Relaxed structures: Zn3InPAs2

In Zn3InPAs2, every Zn atom was replaced by Be or Cd. Each began in the structure of Zn3InPAs2, and the atoms and the lattice relaxed within its symmetry.

Zn3InPAs2 (P-6m2), unstable to distortion according to a learned potential, relaxed in RPBE (SIESTA):
{"group": "P-6m2", "cell": {"a": 4.068, "c": 11.118}, "sites": [["As", "2h", "1/3", "2/3", 0.1748], ["In", "1a", 0, 0, 0], ["P", "1f", "2/3", "1/3", 0.5], ["Zn", "1d", "1/3", "2/3", 0.5], ["Zn", "2i", "2/3", "1/3", 0.2799]]}

Cd3InPAs2 (P-6m2), unstable to distortion according to a learned potential, relaxed in RPBE (SIESTA):
{"group": "P-6m2", "cell": {"a": 4.354, "c": 11.584}, "sites": [["As", "2h", "1/3", "2/3", 0.1564], ["Cd", "1d", "1/3", "2/3", 0.5], ["Cd", "2i", "2/3", "1/3", 0.2692], ["In", "1a", 0, 0, 0], ["P", "1f", "2/3", "1/3", 0.5]]}

Cd3InPAs2 (P-6m2), held on the lattice of Zn3InPAs2, relaxed in PBE (VASP):
{"group": "P-6m2", "cell": {"a": 3.992, "c": 10.942}, "sites": [["As", "2h", "1/3", "2/3", 0.153], ["Cd", "1d", "1/3", "2/3", 0.5], ["Cd", "2i", "2/3", "1/3", 0.2717], ["In", "1a", 0, 0, 0], ["P", "1f", "2/3", "1/3", 0.5]]}
